Relaxed surfaces of MgNb2Ru3 (P-3m1)

Miller indices refer to the conventional cell with roughly a = 4.5 Å, c = 5.5 Å. A slab's termination, or an adsorbate's site, needn't be the most stable one. Unless it was free, the lattice is the bulk crystal's, which may come from another functional.

A (11-20) slab (4 Mg, 8 Nb and 12 Ru atoms), relaxed in r2SCAN:
24
Lattice="5.4379 0 0 0 7.6545 0 0 0 21.409" pbc="T T F"
Mg 0 0 7.066
Nb 3.668 2.546 7.426
Nb 1.77 5.108 7.426
Ru 2.719 0 7.546
Ru 1.103 2.609 7.503
Ru 4.335 5.046 7.503
Nb 1.716 1.266 9.56
Ru 4.481 1.281 9.586
Mg 0 3.827 9.61
Ru 2.719 3.827 9.618
Ru 0.956 6.373 9.586
Nb 3.722 6.389 9.56
Mg 0 0 11.8
Ru 2.719 0 11.791
Ru 0.956 2.546 11.823
Nb 3.722 2.562 11.849
Nb 1.716 5.093 11.849
Ru 4.481 5.108 11.823
Ru 4.335 1.219 13.906
Ru 2.719 3.827 13.863
Ru 1.103 6.436 13.906
Nb 1.77 1.281 13.983
Nb 3.668 6.374 13.983
Mg 0 3.827 14.343

A (11-20) slab with O added as an adsorbate (8 Mg, 16 Nb, 1 O and 24 Ru atoms), relaxed in r2SCAN with the first 24 atoms held:
49
Lattice="5.4379 7.6545 0 -5.4379 7.6545 0 0 0 21.409" pbc="T T F"
Mg 0 0 5.816
Mg 0 7.655 5.816
Nb -1.77 2.546 6.176
Nb 1.77 5.108 6.176
Nb -1.77 10.201 6.176
Nb 1.77 12.763 6.176
Ru 1.103 2.609 6.253
Ru -1.103 5.046 6.253
Ru -2.719 7.655 6.296
Ru 2.719 7.655 6.296
Ru 1.103 10.263 6.253
Ru -1.103 12.7 6.253
Ru -4.481 6.373 8.336
Nb -1.716 6.389 8.31
Ru 0.956 6.373 8.336
Nb 3.722 6.389 8.31
Nb -3.722 8.92 8.31
Ru -0.956 8.936 8.336
Nb 1.716 8.92 8.31
Ru 4.481 8.936 8.336
Ru -2.719 3.827 8.368
Mg 0 3.827 8.36
Ru 2.719 3.827 8.368
Mg 0 11.482 8.36
Ru -2.706 7.644 10.52
Mg -0.002 7.656 10.547
Ru 2.708 7.654 10.541
Mg -0.002 0.011 10.569
Nb -1.721 2.55 10.604
Ru 0.971 2.537 10.563
Ru -0.944 5.094 10.581
Nb 1.714 5.085 10.581
Nb -1.723 10.193 10.606
Ru 0.958 10.194 10.574
Nb 1.717 12.748 10.596
Ru -0.947 12.763 10.567
Ru -2.723 3.847 12.602
Ru -4.336 6.409 12.639
Ru 1.059 6.41 12.646
Ru -2.655 11.547 12.578
Nb -1.741 6.374 12.714
Nb 3.652 6.376 12.732
Ru 4.242 8.849 12.711
Ru -1.102 8.897 12.673
Nb 1.748 8.917 12.744
Nb -3.722 8.922 12.828
Mg 0.012 11.492 13.089
Mg 0.006 3.823 13.18
O 0.343 1.989 13.945

A (11-20) slab with O added as an adsorbate (8 Mg, 16 Nb, 1 O and 24 Ru atoms), relaxed in r2SCAN with the first 24 atoms held:
49
Lattice="5.4379 7.6545 0 -5.4379 7.6545 0 0 0 21.409" pbc="T T F"
Mg 0 0 5.816
Mg 0 7.655 5.816
Nb -1.77 2.546 6.176
Nb 1.77 5.108 6.176
Nb -1.77 10.201 6.176
Nb 1.77 12.763 6.176
Ru 1.103 2.609 6.253
Ru -1.103 5.046 6.253
Ru -2.719 7.655 6.296
Ru 2.719 7.655 6.296
Ru 1.103 10.263 6.253
Ru -1.103 12.7 6.253
Ru -4.481 6.373 8.336
Nb -1.716 6.389 8.31
Ru 0.956 6.373 8.336
Nb 3.722 6.389 8.31
Nb -3.722 8.92 8.31
Ru -0.956 8.936 8.336
Nb 1.716 8.92 8.31
Ru 4.481 8.936 8.336
Ru -2.719 3.827 8.368
Mg 0 3.827 8.36
Ru 2.719 3.827 8.368
Mg 0 11.482 8.36
Mg -0.001 0.012 10.526
Mg -0.003 7.64 10.538
Ru 2.72 7.654 10.539
Nb -1.718 2.557 10.612
Ru 0.937 2.551 10.559
Ru -0.954 5.108 10.56
Nb 1.717 5.085 10.603
Ru -2.726 7.66 10.585
Nb -1.727 10.206 10.621
Ru 0.964 10.195 10.57
Nb 1.732 12.739 10.586
Ru -0.951 12.763 10.564
Ru -2.723 3.886 12.614
Ru 1.086 6.443 12.645
Ru 4.401 8.874 12.648
Ru -0.798 8.959 12.63
Ru -2.737 11.439 12.588
Ru 0.906 14.006 12.606
Nb 3.672 6.378 12.717
Nb 1.741 8.947 12.746
Nb -1.803 6.365 12.799
Nb -3.694 8.902 12.8
Mg -0.008 3.824 13.074
Mg -0.005 11.485 13.101
O -2.274 7.992 13.868

A (11-20) slab with O added as an adsorbate (8 Mg, 16 Nb, 1 O and 24 Ru atoms), relaxed in r2SCAN with the first 24 atoms held:
49
Lattice="5.4379 7.6545 0 -5.4379 7.6545 0 0 0 21.409" pbc="T T F"
Mg 0 0 5.816
Mg 0 7.655 5.816
Nb -1.77 2.546 6.176
Nb 1.77 5.108 6.176
Nb -1.77 10.201 6.176
Nb 1.77 12.763 6.176
Ru 1.103 2.609 6.253
Ru -1.103 5.046 6.253
Ru -2.719 7.655 6.296
Ru 2.719 7.655 6.296
Ru 1.103 10.263 6.253
Ru -1.103 12.7 6.253
Ru -4.481 6.373 8.336
Nb -1.716 6.389 8.31
Ru 0.956 6.373 8.336
Nb 3.722 6.389 8.31
Nb -3.722 8.92 8.31
Ru -0.956 8.936 8.336
Nb 1.716 8.92 8.31
Ru 4.481 8.936 8.336
Ru -2.719 3.827 8.368
Mg 0 3.827 8.36
Ru 2.719 3.827 8.368
Mg 0 11.482 8.36
Ru -2.72 7.617 10.516
Mg -0.002 7.65 10.526
Ru 2.721 7.651 10.53
Ru 0.988 2.526 10.562
Nb -1.719 2.565 10.596
Ru -0.944 5.091 10.578
Nb 1.729 5.086 10.597
Mg -5.432 7.658 10.571
Nb -1.729 10.196 10.604
Ru 0.954 10.199 10.569
Ru -0.961 12.758 10.579
Nb 1.71 12.751 10.601
Ru 2.739 3.922 12.641
Ru 1.049 6.458 12.633
Ru -1.071 8.867 12.622
Ru 2.712 11.49 12.614
Nb 3.647 6.343 12.748
Ru -4.366 6.421 12.675
Nb -1.779 6.358 12.712
Ru 4.233 8.84 12.66
Nb 1.756 8.93 12.73
Nb -3.628 8.948 12.823
Mg -0.006 11.482 13.075
Mg -0.013 3.867 13.158
O 1.436 2.777 13.954
